Relaxed crystal structures

Ba2FeMoO6 (P-6m2), relaxed in r2SCAN:
{"group": "P-6m2", "cell": {"a": 5.81, "c": 9.647}, "sites": [["Ba", "1c", "1/3", "2/3", 0], ["Ba", "1f", "2/3", "1/3", 0.5], ["Ba", "2g", 0, 0, 0.2124], ["Fe", "2i", "2/3", "1/3", 0.1258], ["Mo", "2h", "1/3", "2/3", 0.354], ["O", "3j", 0.8255, 0.1745, 0], ["O", "3k", 0.1886, 0.8114, 0.5], ["O", "6n", 0.4952, 0.5048, 0.256]]}

Ra2FeMoO6 (P-6m2), relaxed in r2SCAN:
{"group": "P-6m2", "cell": {"a": 5.926, "c": 9.738}, "sites": [["Ra", "1c", "1/3", "2/3", 0], ["Ra", "1f", "2/3", "1/3", 0.5], ["Ra", "2g", 0, 0, 0.219], ["Fe", "2i", "2/3", "1/3", 0.1228], ["Mo", "2h", "1/3", "2/3", 0.3544], ["O", "3j", 0.823, 0.177, 0], ["O", "3k", 0.1916, 0.8084, 0.5], ["O", "6n", 0.4926, 0.5074, 0.2581]]}

Ba2FeMoO6 (P4/mmm), relaxed in r2SCAN:
{"group": "P4/mmm", "cell": {"a": 5.739, "c": 4.005}, "sites": [["Ba", "2e", 0, 0.5, 0.5], ["Fe", "1a", 0, 0, 0], ["Mo", "1c", 0.5, 0.5, 0], ["O", "4j", 0.2612, 0.2612, 0], ["O", "1b", 0, 0, 0.5], ["O", "1d", 0.5, 0.5, 0.5]]}

Ba2FeMoO6 (I4/mmm), relaxed in r2SCAN:
{"group": "I4/mmm", "cell": {"a": 5.71, "c": 16.132}, "sites": [["Ba", "4c", 0, 0.5, 0], ["Ba", "4d", 0, 0.5, 0.25], ["Fe", "4e", 0, 0, 0.1208], ["Mo", "4e", 0, 0, 0.3717], ["O", "2a", 0, 0, 0], ["O", "2b", 0, 0, 0.5], ["O", "4e", 0, 0, 0.2534], ["O", "16m", 0.259, 0.259, 0.1254]]}

Ba2FeMoO6 (Cmcm), relaxed in r2SCAN:
{"group": "Cmcm", "cell": {"a": 8.068, "b": 11.442, "c": 5.701}, "sites": [["Ba", "8g", 0.2556, 0.3771, 0.25], ["Fe", "4c", 0, 0.1185, 0.25], ["Mo", "4c", 0, 0.6289, 0.25], ["O", "4a", 0, 0, 0], ["O", "4b", 0, 0.5, 0], ["O", "8f", 0, 0.2558, 0.993], ["O", "8g", 0.2601, 0.1236, 0.25]]}

Ra2FeMoO6 (I4/mmm), relaxed in r2SCAN:
{"group": "I4/mmm", "cell": {"a": 5.804, "c": 16.366}, "sites": [["Ra", "4c", 0, 0.5, 0], ["Ra", "4d", 0, 0.5, 0.25], ["Fe", "4e", 0, 0, 0.1199], ["Mo", "4e", 0, 0, 0.3724], ["O", "2a", 0, 0, 0], ["O", "2b", 0, 0, 0.5], ["O", "4e", 0, 0, 0.2554], ["O", "16m", 0.262, 0.262, 0.1251]]}

Sr2FeMoO6 (P4/mmm), relaxed in r2SCAN:
{"group": "P4/mmm", "cell": {"a": 5.589, "c": 3.948}, "sites": [["Sr", "2e", 0, 0.5, 0.5], ["Fe", "1a", 0, 0, 0], ["Mo", "1c", 0.5, 0.5, 0], ["O", "4j", 0.2569, 0.2569, 0], ["O", "1b", 0, 0, 0.5], ["O", "1d", 0.5, 0.5, 0.5]]}

Ra2FeMoO6 (R-3m), relaxed in r2SCAN:
{"group": "R-3m", "cell": {"a": 5.888, "c": 28.663}, "sites": [["Ra", "6c", 0, 0, 0.1272], ["Ra", "6c", 0, 0, 0.2841], ["Fe", "6c", 0, 0, 0.4029], ["Mo", "3a", 0, 0, 0], ["Mo", "3b", 0, 0, 0.5], ["O", "18h", 0.4838, 0.5162, 0.1262], ["O", "18h", 0.505, 0.495, 0.2944]]}

Ra2FeMoO6 (P63mc), relaxed in r2SCAN:
{"group": "P6_3mc", "cell": {"a": 5.915, "c": 9.467}, "sites": [["Ra", "2a", 0, 0, 0], ["Ra", "2b", "1/3", "2/3", 0.2414], ["Fe", "2b", "1/3", "2/3", 0.5997], ["Mo", "2b", "1/3", "2/3", 0.8671], ["O", "6c", 0.1803, 0.8197, 0.7479], ["O", "6c", 0.4925, 0.5075, 0.9854]]}
